Relaxed structures from a DFT study of Cu at the coincidence interface of Rh(111) with O-terminated α-quartz SiO2(0001)

They can include metastable forms and reference structures, such as a clean host or a free molecule. Learned potentials proposed many of the starting structures, and made any amorphous part.

A periodic cell (CuO48Rh92Si20), relaxed in r2SCAN with the first 25 atoms held:
161
Lattice="9.4058 2.3273 0 -6.7184 6.982 0 1.2485 0.1723 25.9086" pbc="T T T"
Si 6.759 2.801 22.11
Si -1.368 5.138 22.058
Si 3.538 5.823 22.062
Si 2.086 1.313 22.208
O 3.373 4.377 22.746
O -1.417 3.805 22.944
O 6.399 4.162 22.872
O -1.533 6.417 23.088
O -4.511 6.906 23.083
O 6.554 1.607 23.213
O 1.36 2.375 23.244
O 3.611 6.901 23.314
Rh -2.983 6.443 24.559
Rh 3.714 4.147 24.734
Rh -0.254 1.803 24.829
Rh 5.121 1.808 24.815
Rh 1.062 4.144 24.845
Rh 6.403 4.155 24.824
Rh -0.327 6.392 24.82
Rh 5.032 6.444 24.834
Rh 1.053 8.769 24.837
Rh 3.719 8.832 24.817
Rh 2.431 1.874 24.937
Rh -1.655 4.065 24.865
Rh 2.333 6.461 24.858
Rh 2.507 0.869 1.04
Rh 3.824 3.202 1.032
Rh 6.519 3.211 1.034
Rh -2.924 5.525 1.046
Rh -0.22 5.518 1.027
Rh 5.139 5.527 1.042
Rh 1.153 7.864 1.042
Rh -0.194 0.852 1.099
Rh -1.564 3.201 1.099
Rh 1.156 3.207 1.106
Rh 2.477 5.519 1.107
Rh -1.547 7.837 1.113
Rh 3.843 7.857 1.054
Rh 2.485 2.403 3.245
Rh 7.854 2.397 3.234
Rh -4.243 4.744 3.229
Rh 3.826 4.727 3.248
Rh -5.58 7.058 3.247
Rh -0.209 7.051 3.247
Rh -0.204 2.405 3.254
Rh 5.174 2.4 3.267
Rh -1.563 4.725 3.265
Rh 1.134 4.739 3.262
Rh 6.516 4.725 3.254
Rh -2.884 7.057 3.276
Rh 2.48 7.053 3.278
Rh 1.14 1.63 5.445
Rh 6.51 1.632 5.449
Rh -2.906 3.953 5.439
Rh -0.21 3.96 5.438
Rh 2.482 3.957 5.447
Rh 5.166 3.958 5.445
Rh 7.856 3.951 5.441
Rh -4.244 6.283 5.449
Rh -1.552 6.282 5.449
Rh 3.824 1.631 5.456
Rh 1.145 6.29 5.453
Rh 3.822 6.282 5.452
Rh 2.483 8.61 5.45
Rh -0.207 0.856 7.631
Rh 2.467 0.857 7.642
Rh -1.543 3.175 7.624
Rh 1.129 3.191 7.637
Rh 6.516 3.181 7.645
Rh -2.898 5.503 7.637
Rh -0.195 5.515 7.618
Rh 5.167 5.514 7.629
Rh -1.552 7.834 7.648
Rh 1.146 7.84 7.643
Rh 3.812 3.187 7.653
Rh 2.481 5.511 7.676
Rh 3.817 7.839 7.663
Rh -0.22 2.381 9.797
Rh 2.48 2.403 9.842
Rh 5.169 2.412 9.781
Rh -1.57 4.702 9.79
Rh 3.791 4.728 9.847
Rh 6.499 4.703 9.836
Rh -0.208 7.049 9.791
Rh -2.913 7.052 9.793
Rh 5.154 7.059 9.807
Rh 7.851 2.372 9.868
Rh 1.157 4.736 9.866
Rh -5.585 7.037 9.859
Rh 2.477 7.045 9.911
Rh 1.146 1.631 11.933
Rh 3.819 1.607 11.905
Rh -2.881 3.954 11.929
Rh -0.249 3.966 11.892
Rh 5.163 3.958 11.936
Rh -1.574 6.236 11.877
Rh 6.479 1.654 11.962
Rh 7.837 3.943 12.007
Rh 1.074 6.345 12.046
Rh 3.853 6.322 12.013
Rh 2.5 8.617 12.025
Rh -4.225 6.317 12.077
Rh 2.429 4.016 12.155
O 5.103 1.399 13.706
O 4.009 3.704 13.693
O 5.498 6.003 13.666
O 2.731 8.63 14.004
Cu 0.077 2.95 14.099
O 8.105 4.016 14.08
O 1.464 4.112 14.119
O 0.422 6.588 14.112
O -3.675 6.241 14.307
Rh -1.625 6.517 14.331
Si 4.463 2.557 14.721
Si 8.934 2.849 14.901
Si -3.58 4.701 14.853
Si 1.246 5.486 14.963
O -1.948 4.699 15.34
O 2.669 6.072 15.393
O 0.752 1.461 15.523
O 3.345 1.82 15.631
O 5.617 3.129 15.685
O 8.087 2.339 16.167
O 5.084 6.54 16.194
O 0.426 5.047 16.309
Si 2.037 1.488 16.52
Si 3.602 6.132 16.696
Si 6.625 2.535 16.798
Si -1.074 4.691 16.767
O -0.628 8.069 17.241
O -4.692 7.057 17.306
O -1.224 3.209 17.35
O 3.536 4.715 17.457
O 1.895 2.654 17.622
O 3.116 7.289 17.699
O -1.571 5.772 17.853
O 6.66 3.527 18.06
Si 3.822 8.56 18.397
Si 2.612 3.834 18.457
Si -1.021 7.16 18.512
Si 7.316 4.902 18.575
O 9.325 2.438 19.016
O 6.153 5.927 18.972
O 1.432 4.685 19.137
O -2.211 7.855 19.339
O 0.271 6.96 19.458
O 3.571 3.285 19.618
O 4.785 8.074 19.583
O -1.112 2.333 19.837
Si 5.69 6.891 20.182
Si 9.105 3.347 20.337
Si 1.055 5.787 20.256
Si 4.355 2.11 20.381
O 5.815 2.611 20.811
O 1.177 1.336 20.878
O -2.454 5.264 20.882
O 2.372 6.301 21.025
O 4.905 5.981 21.231
O 0.085 5.172 21.365
O 8.277 2.659 21.534
O 3.574 1.65 21.706

A periodic cell (CuO48Rh91Si20), relaxed in r2SCAN with the first 25 atoms held:
160
Lattice="9.4058 2.3273 0 -6.7184 6.982 0 1.2485 0.1723 25.9086" pbc="T T T"
Si 6.759 2.801 22.11
Si -1.368 5.138 22.058
Si 3.538 5.823 22.062
Si 2.086 1.313 22.208
O 3.373 4.377 22.746
O -1.417 3.805 22.944
O 6.399 4.162 22.872
O -1.533 6.417 23.088
O -4.511 6.906 23.083
O 6.554 1.607 23.213
O 1.36 2.375 23.244
O 3.611 6.901 23.314
Rh -2.983 6.443 24.559
Rh 3.714 4.147 24.734
Rh -0.254 1.803 24.829
Rh 5.121 1.808 24.815
Rh 1.062 4.144 24.845
Rh 6.403 4.155 24.824
Rh -0.327 6.392 24.82
Rh 5.032 6.444 24.834
Rh 1.053 8.769 24.837
Rh 3.719 8.832 24.817
Rh 2.431 1.874 24.937
Rh -1.655 4.065 24.865
Rh 2.333 6.461 24.858
Rh 2.507 0.871 1.046
Rh 3.824 3.203 1.038
Rh 6.519 3.212 1.042
Rh -0.218 5.519 1.032
Rh 5.141 5.528 1.049
Rh 1.153 7.866 1.049
Rh -0.193 0.854 1.107
Rh -1.563 3.203 1.108
Rh 1.155 3.208 1.115
Rh -2.922 5.525 1.056
Rh 2.478 5.52 1.114
Rh -1.547 7.838 1.12
Rh 3.843 7.858 1.064
Rh 7.856 2.401 3.246
Rh -4.24 4.748 3.246
Rh -0.203 2.408 3.271
Rh 2.486 2.407 3.262
Rh 5.176 2.403 3.277
Rh -1.559 4.728 3.282
Rh 1.135 4.743 3.273
Rh 3.827 4.73 3.258
Rh 6.515 4.728 3.272
Rh -5.576 7.061 3.262
Rh -2.883 7.059 3.292
Rh -0.209 7.054 3.258
Rh 2.48 7.058 3.293
Rh 1.142 1.637 5.468
Rh 3.824 1.632 5.477
Rh 6.51 1.638 5.466
Rh -2.905 3.955 5.466
Rh -0.207 3.964 5.461
Rh 2.482 3.96 5.468
Rh 5.165 3.96 5.46
Rh 7.858 3.958 5.462
Rh -4.239 6.291 5.476
Rh -1.544 6.283 5.476
Rh 1.147 6.295 5.467
Rh 3.824 6.288 5.468
Rh 2.484 8.618 5.469
Rh -0.192 5.525 7.646
Rh 5.167 5.522 7.646
Rh -0.207 0.867 7.658
Rh 2.466 0.863 7.676
Rh -1.536 3.185 7.657
Rh 1.132 3.197 7.677
Rh 3.812 3.192 7.666
Rh 6.517 3.186 7.674
Rh -2.892 5.511 7.665
Rh 2.476 5.506 7.694
Rh -1.551 7.845 7.674
Rh 1.147 7.848 7.659
Rh 3.814 7.843 7.686
Rh 5.148 2.431 9.815
Rh -1.535 4.696 9.848
Rh 6.495 4.715 9.844
Rh -2.901 7.064 9.824
Rh -0.199 7.068 9.82
Rh 5.166 7.068 9.824
Rh -0.206 2.405 9.868
Rh 2.453 2.415 9.929
Rh 7.845 2.396 9.893
Rh 1.147 4.745 9.899
Rh 3.79 4.738 9.861
Rh 2.485 7.05 9.946
Rh -5.578 7.05 9.862
Rh 3.818 1.61 11.94
Rh -2.868 3.967 11.936
Rh -1.549 6.247 11.899
Rh 1.116 1.554 12.034
Rh 6.473 1.689 12.004
Rh -0.181 3.992 12.046
Rh 5.153 3.969 11.962
Rh 7.825 4.008 12.023
Rh 3.87 6.342 12.033
Rh 2.467 8.613 12.043
Rh -4.189 6.298 12.071
Rh 1.098 6.417 12.081
Cu 2.455 3.998 12.209
O 5.423 5.984 13.633
O 5.092 1.382 13.731
O 9.814 2.512 13.733
O 3.901 3.611 13.664
O 1.112 4.118 13.743
O 7.91 4.331 13.99
O 0.409 6.63 14.142
O -3.676 6.2 14.262
Rh -1.637 6.502 14.339
Si 4.407 2.533 14.74
Si 8.934 3.393 14.8
Si -3.601 4.663 14.833
Si 1.169 5.347 14.808
O 2.648 5.845 15.245
O -1.989 4.683 15.333
O 3.284 1.803 15.641
O 0.654 1.874 15.639
O 5.559 3.121 15.688
O 8.115 2.477 15.875
O 5.007 6.518 16.141
O 0.445 4.919 16.203
Si 1.949 1.567 16.537
Si 3.513 6.072 16.591
Si 6.712 2.543 16.667
Si -1.052 4.661 16.717
O -0.427 8.043 17.145
O -4.86 7.059 17.171
O -1.216 3.216 17.362
O 3.512 4.706 17.441
O 2.995 7.269 17.541
O 1.971 2.59 17.775
O -1.497 5.807 17.772
O 6.755 3.479 17.977
Si 3.755 8.497 18.281
Si -0.948 7.202 18.426
Si 2.636 3.852 18.502
Si 7.352 4.853 18.559
O 9.301 2.329 19.034
O 6.176 5.84 18.996
O 1.439 4.713 19.139
O -2.156 7.954 19.199
O 4.801 7.985 19.396
O 0.268 6.983 19.467
O 3.614 3.377 19.682
O -1.077 2.269 19.817
Si 5.696 6.871 20.138
Si 4.373 2.122 20.342
Si 9.113 3.277 20.33
Si 1.049 5.807 20.257
O 5.83 2.596 20.811
O 1.178 1.276 20.88
O -2.47 5.265 20.877
O 2.358 6.31 21.047
O 4.891 6.016 21.222
O 0.079 5.176 21.362
O 3.57 1.612 21.646
O 8.28 2.64 21.555

A slab (CuO48Rh91Si20, net moment 2 μB), relaxed in r2SCAN with the first 25 atoms held:
160
Lattice="9.4058 2.3273 0 -6.7184 6.982 0 0 0 39.36" pbc="T T F"
Si 6.759 2.801 15.211
Si -1.368 5.138 15.159
Si 3.538 5.823 15.162
Si 2.086 1.313 15.308
O 3.373 4.377 15.846
O -1.417 3.805 16.044
O 6.399 4.162 15.973
O -1.533 6.417 16.189
O -4.511 6.906 16.183
O 1.36 2.375 16.344
O -0.164 8.589 16.314
O 3.611 6.901 16.414
Rh -2.983 6.443 17.659
Rh 3.714 4.147 17.835
Rh -0.254 1.803 17.93
Rh 5.121 1.808 17.916
Rh 1.062 4.144 17.946
Rh 6.403 4.155 17.924
Rh -0.327 6.392 17.92
Rh 5.032 6.444 17.935
Rh -5.687 6.505 17.917
Rh 1.053 8.769 17.938
Rh 2.431 1.874 18.037
Rh -1.655 4.065 17.965
Rh 2.333 6.461 17.959
O -1.011 1.523 6.522
O 3.76 2.567 6.516
O -4.14 4.885 6.535
O 0.38 6.104 6.496
O 3.198 3.738 7.465
O -4.697 6.036 7.511
O -0.063 7.267 7.519
O -1.52 2.645 7.558
Si 0.86 6.034 8.039
Si -0.593 1.414 8.082
Si 4.125 2.557 8.093
Si -3.797 4.823 8.115
O 2.37 6.275 8.486
O 0.895 1.685 8.581
O 5.583 2.905 8.631
O -2.35 5.135 8.695
O 3.454 1.507 9.115
O 8.155 2.642 9.062
O 0.232 5.002 9.105
O 4.899 6.1 9.113
Si 1.969 1.362 9.738
Si 6.689 2.544 9.744
Si 3.396 5.958 9.687
Si -1.218 4.814 9.79
O 3.217 4.477 10.312
O -4.936 6.85 10.315
O -0.269 8.047 10.332
O -1.293 3.297 10.35
O 3.127 7.009 10.888
O 1.787 2.4 10.97
O 6.606 3.58 10.982
O -1.405 5.822 11.041
Si -5.676 6.04 11.507
Si -2.096 2.578 11.566
Si 2.48 3.735 11.557
Si -0.882 7.243 11.596
O -3.24 3.575 12.083
O 1.36 4.682 12.22
O 2.534 9.224 12.165
O -2.12 8.006 12.302
O 3.557 3.378 12.704
O -4.616 5.712 12.668
O 0.306 7.033 12.673
O -1.085 2.242 12.788
Si -3.703 4.543 13.282
Si -0.311 0.954 13.397
Si 4.354 2.174 13.424
Si 1.048 5.781 13.366
O 5.796 2.666 13.923
O 1.147 1.294 13.986
O -2.454 5.268 13.988
O 2.384 6.269 14.118
O 4.921 5.984 14.359
O 0.095 5.16 14.493
O 8.266 2.673 14.64
O 3.553 1.639 14.725
Rh 5.075 3.373 20.045
Rh 7.771 3.383 20.047
Rh 1.031 5.691 20.043
Rh 1.056 1.028 20.12
Rh 3.757 1.04 20.054
Rh -3.014 3.374 20.058
Rh -0.313 3.373 20.117
Rh 2.404 3.379 20.122
Rh -4.314 5.702 20.071
Rh -1.672 5.696 20.06
Rh 3.727 5.69 20.123
Rh -0.295 8.009 20.128
Rh 2.404 8.038 20.058
Rh -1.639 2.572 22.276
Rh 1.047 2.578 22.289
Rh 3.738 2.573 22.26
Rh 6.426 2.576 22.284
Rh 9.106 2.571 22.258
Rh -2.987 4.916 22.253
Rh -0.307 4.9 22.29
Rh 2.388 4.91 22.283
Rh 5.078 4.901 22.267
Rh -4.326 7.228 22.269
Rh -1.629 7.231 22.294
Rh 1.043 7.225 22.275
Rh 3.733 7.228 22.297
Rh -0.296 1.801 24.475
Rh 2.397 1.798 24.477
Rh 5.077 1.799 24.479
Rh -1.648 4.129 24.472
Rh 1.045 4.13 24.478
Rh 3.736 4.122 24.466
Rh 6.42 4.13 24.468
Rh -5.671 6.455 24.474
Rh -2.985 6.454 24.471
Rh -0.297 6.453 24.484
Rh 2.392 6.458 24.476
Rh 5.078 6.454 24.474
Rh 1.045 8.785 24.475
Rh 1.043 1.032 26.672
Rh 3.734 1.025 26.677
Rh -2.982 3.353 26.667
Rh -0.295 3.351 26.684
Rh 2.386 3.36 26.673
Rh 5.075 3.354 26.674
Rh 7.766 3.355 26.676
Rh -4.329 5.68 26.681
Rh -1.634 5.68 26.682
Rh 1.048 5.686 26.677
Rh 3.736 5.681 26.685
Rh -0.294 8.013 26.694
Rh 2.395 8.014 26.672
Rh -1.642 2.586 28.865
Rh 1.055 2.576 28.865
Rh 3.736 2.577 28.855
Rh 6.42 2.584 28.863
Rh 9.105 2.579 28.86
Rh -2.984 4.907 28.854
Rh -0.294 4.907 28.861
Rh 2.393 4.906 28.855
Rh 5.082 4.906 28.856
Rh -4.327 7.232 28.856
Rh -1.641 7.234 28.867
Rh 1.049 7.233 28.859
Rh 3.734 7.235 28.86
Rh -0.295 1.803 31.013
Rh 2.388 1.803 31.016
Rh 5.076 1.846 31.018
Rh -1.641 4.132 31.018
Rh 1.048 4.128 31.012
Rh 3.732 4.132 31.01
Rh 6.425 4.134 31.014
Rh -3.019 6.436 31.016
Rh -0.258 6.438 31.02
Rh -5.677 6.459 31.011
Rh 2.394 6.46 31.011
Rh 5.076 6.455 31.011
Rh 1.048 8.788 31.017
Cu -1.642 7.23 32.913

A slab (CuO48Rh91Si20, net moment 1.9 μB), relaxed in r2SCAN with the first 25 atoms held:
160
Lattice="9.4058 2.3273 0 -6.7184 6.982 0 0 0 39.36" pbc="T T F"
Si 6.759 2.801 15.211
Si -1.368 5.138 15.159
Si 3.538 5.823 15.162
Si 2.086 1.313 15.308
O 3.373 4.377 15.846
O -1.417 3.805 16.044
O 6.399 4.162 15.973
O -1.533 6.417 16.189
O -4.511 6.906 16.183
O 1.36 2.375 16.344
O -0.164 8.589 16.314
O 3.611 6.901 16.414
Rh -2.983 6.443 17.659
Rh 3.714 4.147 17.835
Rh -0.254 1.803 17.93
Rh 5.121 1.808 17.916
Rh 1.062 4.144 17.946
Rh 6.403 4.155 17.924
Rh -0.327 6.392 17.92
Rh 5.032 6.444 17.935
Rh -5.687 6.505 17.917
Rh 1.053 8.769 17.938
Rh 2.431 1.874 18.037
Rh -1.655 4.065 17.965
Rh 2.333 6.461 17.959
O -1.007 1.522 6.524
O 3.761 2.565 6.519
O -4.148 4.898 6.538
O 0.377 6.111 6.498
O 3.199 3.738 7.466
O -4.704 6.043 7.519
O -0.067 7.271 7.524
O -1.517 2.645 7.559
Si 0.857 6.036 8.041
Si -0.591 1.414 8.085
Si 4.126 2.559 8.096
Si -3.803 4.828 8.118
O 2.366 6.276 8.488
O 0.897 1.686 8.585
O 5.585 2.907 8.634
O -2.353 5.136 8.696
O 3.456 1.509 9.121
O 8.156 2.643 9.066
O 0.228 5.001 9.103
O 4.896 6.101 9.112
Si 1.97 1.363 9.741
Si 6.691 2.545 9.746
Si 3.393 5.959 9.688
Si -1.22 4.814 9.79
O 3.216 4.477 10.313
O -4.935 6.85 10.318
O -0.269 8.048 10.333
O -1.295 3.297 10.351
O 3.127 7.01 10.889
O 1.786 2.4 10.975
O 6.606 3.58 10.985
O -1.406 5.822 11.041
Si -5.677 6.041 11.509
Si -2.097 2.579 11.567
Si 2.479 3.736 11.559
Si -0.883 7.244 11.597
O -3.242 3.576 12.083
O 1.359 4.683 12.221
O 2.533 9.226 12.166
O -2.121 8.007 12.301
O 3.557 3.38 12.706
O -4.617 5.712 12.671
O 0.304 7.034 12.675
O -1.086 2.244 12.789
Si -3.703 4.544 13.283
Si -0.312 0.956 13.397
Si 4.354 2.174 13.425
Si 1.047 5.782 13.367
O 5.796 2.666 13.923
O 1.147 1.295 13.987
O -2.454 5.268 13.988
O 2.384 6.27 14.118
O 4.922 5.984 14.359
O 0.096 5.16 14.494
O 8.266 2.674 14.641
O 3.553 1.64 14.726
Rh 5.074 3.372 20.044
Rh 7.77 3.383 20.047
Rh 1.031 5.691 20.043
Rh 1.056 1.027 20.119
Rh 3.757 1.039 20.055
Rh -3.015 3.374 20.058
Rh -0.311 3.373 20.116
Rh 2.404 3.378 20.122
Rh -4.314 5.701 20.07
Rh -1.671 5.695 20.062
Rh 3.727 5.69 20.123
Rh -0.295 8.009 20.128
Rh 2.404 8.039 20.059
Rh -1.639 2.572 22.274
Rh 1.046 2.578 22.291
Rh 3.738 2.574 22.26
Rh 6.426 2.576 22.285
Rh 9.106 2.57 22.257
Rh -2.987 4.915 22.254
Rh -0.309 4.899 22.288
Rh 2.388 4.909 22.284
Rh 5.078 4.9 22.267
Rh -4.326 7.228 22.269
Rh -1.629 7.231 22.294
Rh 1.043 7.223 22.276
Rh 3.733 7.227 22.299
Rh -0.294 1.8 24.471
Rh 2.396 1.798 24.476
Rh 5.075 1.798 24.478
Rh -1.649 4.128 24.47
Rh 1.046 4.13 24.479
Rh 3.736 4.122 24.467
Rh 6.419 4.127 24.468
Rh -5.671 6.456 24.474
Rh -2.987 6.453 24.471
Rh -0.298 6.452 24.484
Rh 2.392 6.458 24.478
Rh 5.076 6.455 24.476
Rh 1.046 8.784 24.476
Rh 1.045 1.033 26.675
Rh 3.736 1.024 26.677
Rh -2.983 3.35 26.663
Rh -0.303 3.357 26.678
Rh 2.387 3.358 26.677
Rh 5.078 3.354 26.675
Rh 7.77 3.355 26.67
Rh -4.33 5.676 26.682
Rh -1.637 5.68 26.681
Rh 1.046 5.684 26.678
Rh 3.735 5.679 26.688
Rh -0.293 8.013 26.693
Rh 2.393 8.012 26.678
Rh -1.643 2.579 28.856
Rh 1.053 2.578 28.86
Rh 3.735 2.576 28.856
Rh 6.419 2.58 28.864
Rh 9.111 2.578 28.855
Rh -2.984 4.908 28.858
Rh -0.295 4.908 28.863
Rh 2.394 4.905 28.86
Rh 5.079 4.905 28.86
Rh -4.325 7.234 28.857
Rh -1.643 7.234 28.861
Rh 1.048 7.231 28.861
Rh 3.734 7.237 28.865
Rh -0.3 1.805 31.007
Rh 2.352 1.823 31.019
Rh 5.114 1.826 31.019
Rh -1.643 4.125 31.01
Rh 1.044 4.136 31.01
Rh 3.732 4.126 31.021
Rh 6.426 4.134 31.011
Rh -2.982 6.415 31.019
Rh -5.671 6.455 31.02
Rh -0.298 6.459 31.023
Rh 2.389 6.459 31.011
Rh 5.074 6.452 31.011
Rh 1.053 8.786 31.01
Cu 3.736 1.029 32.913

A slab (CuO48Rh91Si20, net moment 6.8 μB), relaxed in r2SCAN with the first 25 atoms held:
160
Lattice="9.4058 2.3273 0 -6.7184 6.982 0 0 0 39.36" pbc="T T F"
Si 6.759 2.801 15.211
Si -1.368 5.138 15.159
Si 3.538 5.823 15.162
Si 2.086 1.313 15.308
O 3.373 4.377 15.846
O -1.417 3.805 16.044
O 6.399 4.162 15.973
O -1.533 6.417 16.189
O -4.511 6.906 16.183
O 1.36 2.375 16.344
O -0.164 8.589 16.314
O 3.611 6.901 16.414
Rh -2.983 6.443 17.659
Rh 3.714 4.147 17.835
Rh -0.254 1.803 17.93
Rh 5.121 1.808 17.916
Rh 1.062 4.144 17.946
Rh 6.403 4.155 17.924
Rh -0.327 6.392 17.92
Rh 5.032 6.444 17.935
Rh -5.687 6.505 17.917
Rh 1.053 8.769 17.938
Rh 2.431 1.874 18.037
Rh -1.655 4.065 17.965
Rh 2.333 6.461 17.959
O -1.006 1.521 6.523
O 3.76 2.567 6.52
O -4.148 4.897 6.538
O 0.378 6.109 6.498
O 3.199 3.739 7.467
O -4.703 6.044 7.52
O -0.066 7.27 7.522
O -1.516 2.644 7.557
Si 0.857 6.035 8.041
Si -0.59 1.414 8.084
Si 4.126 2.559 8.096
Si -3.803 4.828 8.117
O 2.367 6.276 8.489
O 0.897 1.686 8.585
O 5.585 2.907 8.633
O -2.352 5.135 8.694
O 3.456 1.509 9.12
O 8.157 2.643 9.065
O 0.229 5.002 9.104
O 4.897 6.102 9.113
Si 1.97 1.363 9.741
Si 6.691 2.545 9.746
Si 3.393 5.959 9.689
Si -1.22 4.814 9.79
O 3.216 4.478 10.313
O -4.934 6.851 10.318
O -0.268 8.048 10.333
O -1.295 3.298 10.351
O 3.127 7.01 10.89
O 1.786 2.4 10.974
O 6.606 3.58 10.984
O -1.406 5.822 11.041
Si -5.677 6.042 11.51
Si -2.097 2.58 11.567
Si 2.479 3.736 11.559
Si -0.883 7.244 11.597
O -3.242 3.576 12.083
O 1.359 4.684 12.22
O 2.533 9.226 12.166
O -2.121 8.008 12.3
O 3.556 3.381 12.707
O -4.617 5.713 12.671
O 0.302 7.034 12.676
O -1.086 2.244 12.789
Si -3.703 4.544 13.283
Si -0.312 0.956 13.397
Si 4.353 2.175 13.424
Si 1.047 5.782 13.367
O 5.796 2.666 13.923
O 1.147 1.295 13.987
O -2.453 5.268 13.987
O 2.384 6.27 14.118
O 4.922 5.984 14.359
O 0.096 5.16 14.495
O 8.266 2.674 14.641
O 3.553 1.639 14.725
Rh 5.075 3.372 20.044
Rh 7.77 3.384 20.048
Rh 1.03 5.691 20.044
Rh 1.056 1.028 20.119
Rh 3.758 1.039 20.055
Rh -3.014 3.374 20.06
Rh -0.313 3.374 20.116
Rh 2.404 3.379 20.121
Rh -4.314 5.702 20.069
Rh -1.672 5.695 20.062
Rh 3.728 5.69 20.124
Rh -0.295 8.009 20.128
Rh 2.404 8.039 20.059
Rh -1.639 2.573 22.279
Rh 1.047 2.577 22.289
Rh 3.737 2.573 22.259
Rh 6.425 2.577 22.285
Rh 9.105 2.571 22.257
Rh -2.987 4.915 22.255
Rh -0.308 4.899 22.291
Rh 2.388 4.91 22.282
Rh 5.079 4.902 22.268
Rh -4.326 7.228 22.268
Rh -1.629 7.232 22.294
Rh 1.043 7.225 22.275
Rh 3.733 7.227 22.296
Rh -0.298 1.799 24.47
Rh 2.397 1.797 24.48
Rh 5.077 1.797 24.479
Rh -1.644 4.126 24.48
Rh 1.046 4.13 24.474
Rh 3.736 4.123 24.463
Rh 6.414 4.127 24.475
Rh -5.671 6.455 24.47
Rh -2.982 6.453 24.47
Rh -0.299 6.454 24.485
Rh 2.392 6.457 24.474
Rh 5.079 6.46 24.481
Rh 1.045 8.783 24.475
Rh 1.042 1.031 26.668
Rh 3.732 1.026 26.678
Rh -2.983 3.351 26.67
Rh -0.299 3.351 26.676
Rh 2.385 3.36 26.668
Rh 5.079 3.354 26.67
Rh 7.769 3.355 26.672
Rh -4.329 5.677 26.677
Rh -1.637 5.681 26.685
Rh 1.047 5.686 26.675
Rh 3.735 5.68 26.683
Rh -0.294 8.013 26.697
Rh 2.398 8.014 26.668
Rh 2.391 4.899 28.847
Rh -1.64 2.587 28.861
Rh 1.061 2.572 28.857
Rh 3.724 2.568 28.857
Rh 6.414 2.58 28.867
Rh 9.108 2.582 28.854
Rh -2.982 4.912 28.86
Rh -0.299 4.907 28.859
Rh 5.079 4.902 28.852
Rh -4.327 7.246 28.86
Rh -1.65 7.236 28.877
Rh 1.046 7.234 28.857
Rh 3.738 7.236 28.853
Rh -0.291 1.805 31.002
Rh 5.063 1.881 31.044
Rh -1.634 4.133 31.023
Rh 1.065 4.118 31.003
Rh 3.732 4.134 31.004
Rh 6.434 4.134 31.016
Rh -3.067 6.418 31.043
Rh -0.198 6.4 31.042
Rh 5.066 6.447 31.014
Rh -5.693 6.458 31.003
Rh 2.407 6.458 31.012
Rh 1.044 8.796 31.021
Cu 2.382 1.799 31.061
Rh -1.621 7.211 32.864
